Relaxed structures: amorphous Al50Mg36Si14 oxide

A learned potential made each cell by melting and quenching, and set its density. DFT then relaxed only the atoms.

A cell of the glass (Al16Mg12O46Si5), relaxed in r2SCAN:
79
Lattice="9.8381 0 0 0 9.8381 0 0 0 9.8381" pbc="T T T"
Al 7.917 0.092 0.057
Al 0.793 8.617 0.103
Al 2.487 5.271 0.157
O 2.463 9.17 0.328
Si 9.475 4.232 0.379
Al 7.745 6.935 0.53
Mg 3.723 2.316 0.707
O 3.506 6.545 0.756
Al 3.879 8.237 0.85
Mg 5.125 5.349 0.955
O 1.005 4.904 1.085
O 1.847 2.283 1.214
O 9.803 7.527 1.167
O 8.99 3.068 1.403
O 7.422 0.234 1.737
O 4.814 8.867 2.108
O 7.171 7.267 2.185
O 4.689 2.432 2.303
Mg 0.886 3.48 2.517
O 6.103 4.662 2.524
Mg 7.922 1.917 2.638
Al 0.357 6.583 2.605
Al 6.445 8.841 2.597
O 2.064 6.483 3.05
Si 5.345 3.469 3.305
O 9.443 5.058 3.337
Mg 7.507 5.754 3.445
O 9.239 1.347 3.996
O 9.405 7.483 3.964
O 6.487 2.487 4.086
O 1.528 2.904 4.271
O 2.229 8.776 4.304
Si 2.693 7.173 4.357
O 6.468 9.46 4.367
O 4.314 4.002 4.454
Mg 0.033 9.219 4.525
O 4.293 7.066 4.605
Al 5.625 1.15 4.855
O 3.868 1.38 5.134
Si 0.337 2.1 5.075
Mg 0.09 5.964 5.096
Al 3.057 3.056 5.153
O 6.81 5.484 5.29
Al 2.754 0.05 5.52
O 1.891 6.528 5.634
O 1.127 0.802 5.746
Al 5.407 6.416 5.766
Al 7.088 9.139 6.058
O 9.497 3.032 6.201
O 8.79 9.042 6.37
Mg 7.702 4.193 6.508
O 6.18 0.81 6.556
O 2.479 3.592 6.702
O 6.325 7.736 6.76
O 9.348 5.458 6.913
O 3.102 9.041 6.975
O 4.501 6.124 7.308
O 6.001 3.284 7.447
Al 0.889 4.268 7.41
Mg 2.426 7.102 7.406
Mg 0.452 0.051 7.483
Mg 8.935 7.311 7.686
Mg 4.079 4.22 7.818
Si 5.972 1.742 7.973
Al 5.485 7.295 8.308
O 0.806 8.091 8.256
O 1.882 1.134 8.38
O 1.895 5.447 8.372
Al 3.319 0.034 8.548
O 4.524 1.434 8.698
O 7.205 1.302 8.884
O 0.217 3.354 8.91
O 4.593 8.592 9.049
O 7.894 8.292 9.21
O 6.197 6.379 9.582
Al 0.942 1.807 9.686
O 9.686 0.37 9.766
O 3.848 4.126 9.798
O 8.511 5.419 9.83

A cell of the glass (Al16Mg12O46Si5), relaxed in r2SCAN:
79
Lattice="9.8381 0 0 0 9.8381 0 0 0 9.8381" pbc="T T T"
Al 6.947 0.704 0.207
Al 5.65 7.773 0.195
Al 1.391 4.465 0.261
Al 1.863 7.553 0.685
O 6.843 4.633 0.839
O 5.52 1.49 0.989
Al 8.751 7.931 1.052
O 6.99 7.467 1.328
Al 1.436 0.337 1.361
O 4.669 8.478 1.526
O 0.585 8.566 1.455
O 8.082 9.759 1.459
O 1.165 4.306 1.99
O 9.081 6.377 1.991
Al 4.545 0.391 2.096
O 2.909 1.053 2.054
Mg 6.28 3.155 2.117
Al 7.287 5.846 2.186
O 2.354 6.695 2.165
O 0.363 1.26 2.42
O 5.407 6.005 2.618
Al 0.778 5.851 2.737
Si 8.724 0.719 2.777
O 7.767 2.037 2.956
Mg 1.605 2.73 3.091
Al 3.731 6.125 3.081
Al 5.762 7.965 3.062
O 5.614 9.726 3.437
O 7.439 4.589 3.507
O 5.051 2.654 3.644
O 3.248 4.615 3.803
O 7.143 7.251 3.979
Al 8.391 3.288 4.173
O 8.766 9.765 4.195
O 0.675 6.501 4.336
O 4.342 7.282 4.329
O 0.249 3.228 4.432
Mg 6.245 1.32 4.597
Si 4.153 3.567 4.662
Mg 6.158 5.712 4.691
Mg 8.852 7.777 4.708
O 3.016 2.65 5.395
O 7.622 2.501 5.536
O 3.053 9.312 5.457
O 5.185 4.313 5.683
Si 3.839 7.982 5.768
Mg 8.889 1.028 6.026
Al 1.188 6.384 5.998
Mg 1.212 3.241 6.126
Mg 3.655 1.036 6.295
O 5.62 1.1 6.548
O 2.86 6.855 6.485
O 9.49 7.091 6.568
O 5.2 8.147 6.64
O 7.959 9.328 6.897
Mg 6.444 3.176 6.996
O 1.218 4.953 6.975
O 0.208 2.018 7.181
Al 6.223 9.421 7.26
O 0.907 9.236 7.647
Al 9.218 8.391 7.707
O 7.394 4.971 7.961
O 3.112 1.101 8.143
Mg 2.909 5.445 8.094
Mg 9.288 5.554 8.227
Si 1.863 0.217 8.622
O 5.43 3.576 8.653
Al 9.529 2.284 8.816
O 7.908 1.703 9.061
Si 6.264 4.891 9.136
O 6.178 9.218 9.077
O 5.288 6.254 9.21
O 8.861 7.565 9.176
O 9.769 3.927 9.327
Mg 4.047 2.426 9.352
O 2.844 3.895 9.388
O 1.561 6.195 9.486
O 0.93 1.159 9.648
O 2.483 9.042 9.791

A cell of the glass (Al18Mg12O47Si4), relaxed in r2SCAN:
81
Lattice="9.8802 0 0 0 9.8802 0 0 0 9.8802" pbc="T T T"
O 1.042 0.26 0.132
Mg 5.337 0.831 0.132
Mg 7.671 6.196 0.128
O 3.895 6.733 0.23
Al 9.594 1.435 0.638
Si 3.797 5.137 0.567
Mg 6.819 3.49 0.773
Al 0.08 8.592 0.769
O 6.466 7.598 0.895
O 4.158 9.221 1.015
O 8.636 9.791 1.14
O 5.138 4.516 1.231
O 8.02 4.787 1.464
O 8.951 7.286 1.484
Al 4.84 7.687 1.489
Mg 2.531 0.26 1.615
O 3.112 2.145 1.594
O 2.582 4.993 1.643
O 6.152 1.867 1.683
Mg 1.563 3.366 1.746
Al 7.612 8.453 1.93
O 0.055 2.242 2.159
O 1.249 8.715 2.303
Mg 4.564 3.153 2.615
Al 8.796 5.74 2.729
O 6.494 9.396 2.941
O 4.476 6.963 3.028
Si 6.455 1.11 3.092
Mg 2.604 6.049 3.309
O 0.523 6.421 3.414
O 7.469 6.779 3.482
Al 9.184 2.681 3.651
Si 0.757 8.015 3.722
O 7.825 1.585 3.801
O 9.092 4.373 3.938
Al 5.781 6.169 3.92
O 5.282 1.799 4.035
O 4.982 4.587 4.106
O 9.298 8.663 4.364
O 2.259 4.626 4.684
O 2.076 7.862 4.702
O 0.262 1.902 4.911
Al 7.877 7.529 5.197
Mg 8.568 0.506 5.385
Al 3.801 4.591 5.438
Mg 0.396 5.113 5.44
O 6.255 6.7 5.535
Al 5.573 2.081 5.755
O 7.358 9.019 6.015
O 8.895 6.568 6.231
O 3.874 6.148 6.34
Al 2.474 7.276 6.332
O 4.883 0.55 6.352
Si 0.625 2.049 6.471
O 7.16 2.019 6.47
O 4.62 3.411 6.523
O 2.168 1.717 6.816
O 0.193 3.513 7.025
O 9.603 0.862 7.149
O 1.356 6.206 7.052
Al 5.455 6.578 7.055
Al 3.354 0.512 7.154
Al 6.149 9.406 7.17
O 2.532 8.787 7.342
Al 9.716 6.593 7.785
O 5.174 8.111 7.783
Mg 0.794 9.507 8.132
Al 7.317 1.827 8.201
Al 5.087 3.99 8.173
O 6.031 5.435 8.217
O 6.721 0.264 8.641
O 3.725 0.78 8.823
Al 9.678 3.744 8.756
O 9.048 5.348 8.817
O 0.018 7.953 8.922
O 5.972 2.738 8.971
O 3.571 4.215 9.082
Mg 3.738 8.463 9.06
Mg 2.784 2.377 9.422
O 8.518 2.431 9.363
O 1.005 3.006 9.752

A cell of the glass (Al16Mg12O46Si5), relaxed in r2SCAN:
79
Lattice="9.8381 0 0 0 9.8381 0 0 0 9.8381" pbc="T T T"
Al 7.071 0.545 0.181
O 5.403 5.617 0.29
O 1.49 1.056 0.483
O 3.549 3.303 0.506
O 2.282 6.951 0.542
Al 6.774 4.813 0.938
Si 0.042 0.562 1.034
O 0.421 4.143 0.977
Mg 3.56 5.525 0.994
Mg 8.013 7.771 1.145
O 9.833 8.742 1.207
Mg 4.981 2.135 1.42
Mg 1.798 2.806 1.38
O 8.097 5.856 1.46
Al 1.391 7.716 1.791
O 6.734 0.852 1.898
O 6.264 3.595 2.228
Al 9.555 5.174 2.234
O 9.611 1.316 2.444
O 6.708 8.307 2.578
O 0.629 6.498 2.846
O 4.512 0.543 2.927
Mg 7.887 2.184 2.94
O 3.187 5.194 2.905
O 2.508 8.346 2.936
Si 6.043 9.802 3.162
O 2.041 2.796 3.318
O 9 3.993 3.393
O 5.736 5.929 3.778
Al 5.798 4.198 3.888
Si 6.364 7.368 3.937
Si 2.866 4.022 3.966
Al 3.452 9.269 4.024
Mg 0.861 1.316 4.128
Mg 2.207 6.619 4.151
O 6.908 0.77 4.347
O 5.273 8.562 4.375
O 4.326 3.389 4.511
O 7.743 7.322 4.731
O 0.197 9.376 4.76
O 7.07 3.575 4.912
Si 8.673 3.839 4.974
O 2.554 0.626 5.082
O 2.138 4.768 5.213
O 9.432 2.423 5.362
O 2.945 8.05 5.462
Al 8.8 8.455 5.503
Mg 3.762 1.952 5.907
O 9.179 4.946 5.985
Al 6.643 0.695 6.11
Al 1.411 9.138 6.149
O 4.948 0.465 6.506
O 0.139 7.611 6.568
O 7.559 9.127 6.653
Al 4.028 8.73 6.782
Al 9.309 1.85 7.07
Mg 1.568 4.257 7.057
O 0.515 0.508 7.182
O 7.494 1.889 7.186
Al 9.073 6.213 7.161
O 5.168 7.672 7.528
O 2.845 2.528 7.55
O 2.547 8.921 7.747
O 5.343 3.829 7.831
O 7.487 6.478 7.813
Al 6.837 8.078 7.909
O 0.182 3.081 8.062
O 3.11 5.242 8.208
Mg 5.31 5.801 8.155
Mg 1.947 0.928 8.422
Al 6.65 2.874 8.41
O 0.312 5.648 8.418
Mg 1.989 6.906 8.527
Al 3.746 3.623 8.592
Al 9.478 4.214 9.263
O 7.689 3.914 9.447
O 5.893 1.699 9.471
O 7.034 8.719 9.528
O 8.726 1.013 9.826

A cell of the glass (Al16Mg12O46Si5), relaxed in r2SCAN:
79
Lattice="9.8381 0 0 0 9.8381 0 0 0 9.8381" pbc="T T T"
Si 1.952 9.063 0.109
Mg 3.277 5.536 0.166
Al 9.202 0.826 0.403
O 8.427 6.461 0.423
Al 1.513 3.017 0.536
Al 8.598 4.575 0.887
O 1.137 7.943 0.934
O 3.034 0.04 1.03
Si 4.685 0.259 0.961
O 7.239 3.514 1.091
O 8.476 9.293 1.217
O 2.777 3.914 1.274
Al 9.302 7.748 1.262
Mg 5.508 6.916 1.366
O 0.504 1.833 1.516
O 5.12 1.702 1.557
O 5.488 8.849 1.676
O 3.681 6.484 1.871
O 9.127 4.957 2.519
Mg 6.438 2.64 2.692
O 6.732 6.296 2.721
Mg 7.094 9.204 2.757
Mg 3.478 3.637 3.086
O 9.042 7.465 3.058
Al 0.808 1.775 3.301
Si 8.21 5.988 3.314
O 7.323 1.119 3.445
Si 3.236 6.711 3.417
O 1.987 7.695 3.658
O 0.138 0.177 3.889
O 2.408 2.122 3.906
O 5.385 3.679 4.035
Al 0.463 8.318 4.032
O 3.066 5.267 4.16
O 4.561 7.291 4.232
O 9.47 2.611 4.307
Mg 5.841 5.713 4.491
O 4.55 0.42 4.629
Al 8.546 1.163 4.611
O 7.904 5.534 4.831
O 6.919 8.523 4.858
Al 5.169 8.736 5.065
Al 3.249 1.318 5.248
Mg 8.999 4.023 5.541
O 9.618 7.845 5.675
Al 5.494 3.337 5.771
O 0.729 5.191 6.026
Mg 3.116 5.417 6.141
Al 8.006 8.604 6.218
O 8.469 0.488 6.296
O 7.076 2.771 6.275
O 2.29 0.331 6.408
O 3.898 2.645 6.354
O 5.207 5.048 6.4
O 2.212 7.23 6.407
Si 0.684 6.722 6.514
O 4.688 8.459 6.735
Al 2.995 8.673 7.051
O 9.72 2.776 7.152
Al 8.185 1.954 7.366
Mg 1.125 1.293 7.649
O 7.471 7.973 7.758
Mg 0.722 4.406 7.98
O 0.105 6.618 8.01
Al 3.547 3.203 8.07
O 2.761 4.811 8.056
Al 5.806 5.09 8.144
O 7.544 5.079 8.108
Al 8.26 6.582 8.505
Mg 5.567 8.366 8.455
O 5.15 3.52 8.685
O 2.232 2.361 8.849
O 2.808 8.421 8.751
O 8.057 1.511 9.058
O 5.217 6.405 9.244
O 0.734 0.161 9.261
O 5.246 0.304 9.263
Mg 6.233 2.245 9.756
O 0.201 4.08 9.823

A cell of the glass (Al18Mg12O47Si4), relaxed in r2SCAN:
81
Lattice="9.8802 0 0 0 9.8802 0 0 0 9.8802" pbc="T T T"
O 1.71 6.498 0.04
O 5.109 5.623 0.649
O 8.926 9.131 0.701
O 8.43 2.317 0.767
Si 2.751 9.627 0.846
Mg 6.623 6.821 0.898
O 3.057 3.796 0.994
O 3.573 0.948 1.547
Mg 5.57 1.005 1.647
Al 1.862 6.961 1.71
O 8.307 4.544 1.833
Al 4.098 4.882 1.903
O 2.154 8.679 2.036
O 6.212 2.78 2.056
Si 7.779 2.932 2.122
Al 8.312 8.937 2.32
O 3.4 6.436 2.428
O 7.771 7.22 2.408
Mg 2.892 2.515 2.563
O 6.688 9.6 2.646
O 0.56 6.603 2.74
Al 8.876 5.929 2.876
O 4.12 3.849 3.284
O 9.576 9.554 3.399
O 8.507 2.44 3.476
O 1.501 1.956 3.878
Al 9.757 1.307 4.009
Al 4.03 7.084 3.953
Mg 1.333 8.577 3.967
O 5.374 6.039 4.319
Al 6.237 9.489 4.374
O 8.569 5.615 4.539
O 4.654 8.634 4.581
Al 4.794 4.373 4.768
O 6.091 1.183 4.945
O 2.536 7.242 4.866
Mg 7.048 6.786 5.029
Mg 7.626 2.388 5.312
O 7.442 8.654 5.311
Al 2.135 1.607 5.532
O 2.13 9.729 5.537
O 3.772 2.212 5.623
O 6.15 3.712 5.593
O 9.371 1.308 5.722
O 3.378 4.802 5.758
Al 3.529 8.799 6.09
Al 9.098 5.365 6.166
Al 2.462 6.183 6.339
Al 5.237 1.561 6.466
Mg 8.641 9.585 6.638
O 8.437 3.852 6.723
O 0.765 5.915 6.762
O 7.996 6.613 6.915
O 1.727 2.622 6.958
Al 3.278 3.51 7.004
O 3.318 7.456 7.246
O 4.654 9.819 7.16
O 6.949 1.735 7.282
Al 6.606 3.676 7.31
Mg 9.79 2.628 7.501
O 4.798 2.883 7.754
O 5.929 5.345 7.784
O 9.75 8.544 8.142
Si 6.991 6.472 8.169
O 3.136 4.843 8.272
O 9.057 1.024 8.562
Mg 0.172 6.642 8.575
O 6.204 7.774 8.794
Al 5.207 9.296 8.764
Mg 3.566 6.725 9.036
Al 7.416 1.685 9.099
O 6.993 3.486 9.099
O 0.037 4.161 9.051
Mg 4.853 4.136 9.247
Si 9.806 9.645 9.34
O 7.979 6.038 9.444
Mg 1.813 4.447 9.597
O 6.135 0.598 9.664
O 1.461 0.182 9.802
O 3.835 8.752 9.81
Al 8.416 4.236 9.876
